Relaxed structures: Pnnm PtGe2(010) on P4/mmm TiAlN2(001) [rock salt (100)]

1 cell of PtGe2(010) on 2 of TiAlN2(001), with [001] along [100]; the film is strained by +1.5% and −0.5% in the plane and −0.3% along its normal. The learned potential PET-MAD placed the film on the substrate, for up to three pairs of terminations. DFT then relaxed up to 6 Å on each side of the interface, with the rest of the substrate held and the rest of the film rigid, and the same atoms of each slab alone.

The interface (6 Al, 8 Ge, 12 N, 4 Pt and 6 Ti atoms), relaxed in r2SCAN+rVV10:
36
Lattice="2.9234 0 0 0 5.8468 0 0 0 38.4" pbc="T T F"
N 1.457 1.462 7.367
N 1.457 4.386 7.367
Al 2.923 0.003 7.454
Al 2.923 2.926 7.454
N 2.923 0 9.532
Ti 1.461 1.462 9.526
N 2.923 2.923 9.532
Ti 1.461 4.385 9.526
Al 0 0 11.61
N 1.462 1.462 11.61
Al 0 2.923 11.61
N 1.462 4.385 11.61
N 0 0 13.667
Ti 1.462 1.452 13.723
N 0 2.92 13.683
Ti 1.462 4.393 13.72
N 1.462 1.448 15.794
Al 0.001 2.93 15.844
N 1.462 4.391 15.758
Al 0.001 5.831 15.885
N 0.001 2.959 17.753
N 0.001 5.8 17.834
Ti 1.463 1.464 18.095
Ti 1.463 4.365 18.145
Ge 0.004 1.849 20.345
Pt 1.466 3.833 20.872
Ge 0.005 5.709 21.777
Ge 1.467 2.785 23.275
Pt 0.005 0.827 24.102
Ge 1.467 4.738 24.842
Ge 0.007 1.864 26.371
Pt 1.467 3.781 27.171
Ge 0.005 5.732 27.909
Ge 1.469 2.783 29.51
Pt 0.004 0.831 30.177
Ge 1.466 4.799 31.017

The strained slab of Pnnm PtGe2(010) alone (8 Ge and 4 Pt atoms), relaxed in r2SCAN+rVV10:
12
Lattice="2.9234 0 0 0 5.8468 0 0 0 24" pbc="T T F"
Ge 0.011 1.922 6.711
Pt 1.473 3.766 7.501
Ge 0.011 5.718 8.115
Ge 1.472 2.751 9.723
Pt 0.01 0.828 10.456
Ge 1.471 4.75 11.234
Ge 0.008 1.846 12.754
Pt 1.469 3.763 13.553
Ge 0.007 5.714 14.291
Ge 1.471 2.765 15.893
Pt 0.006 0.813 16.559
Ge 1.467 4.781 17.399

The interface (6 Al, 8 Ge, 12 N, 4 Pt and 6 Ti atoms), relaxed in r2SCAN+rVV10:
36
Lattice="2.9234 0 0 0 5.8468 0 0 0 38.4" pbc="T T F"
N 2.918 0 7.555
Ti 1.457 1.46 7.605
N 2.918 2.923 7.555
Ti 1.457 4.384 7.605
Al 0 0 9.612
N 1.46 1.462 9.612
Al 0 2.924 9.612
N 1.46 4.385 9.612
N 0 0 11.691
Ti 1.462 1.462 11.691
N 0 2.923 11.691
Ti 1.462 4.385 11.691
N 1.462 1.465 13.77
Al 0 2.923 13.818
N 1.462 4.377 13.79
Al 0 5.839 13.778
N 0 5.834 15.819
Ti 1.462 1.394 15.887
N 0 2.917 15.862
Ti 1.462 4.43 15.922
N 1.462 1.492 17.944
Al 0.001 2.893 17.877
N 1.463 4.312 18.061
Al 2.922 0.166 18.378
Ge 1.463 4.038 20.203
Pt 0.002 0.052 20.889
Ge 1.464 1.936 21.654
Ge 0.002 4.926 23.233
Pt 1.464 2.986 23.954
Ge 0.002 1.05 24.742
Ge 1.465 3.996 26.251
Pt 0.002 0.067 27.051
Ge 1.464 2.017 27.789
Ge 0.004 4.915 29.391
Pt 1.462 2.963 30.057
Ge 0 1.084 30.897
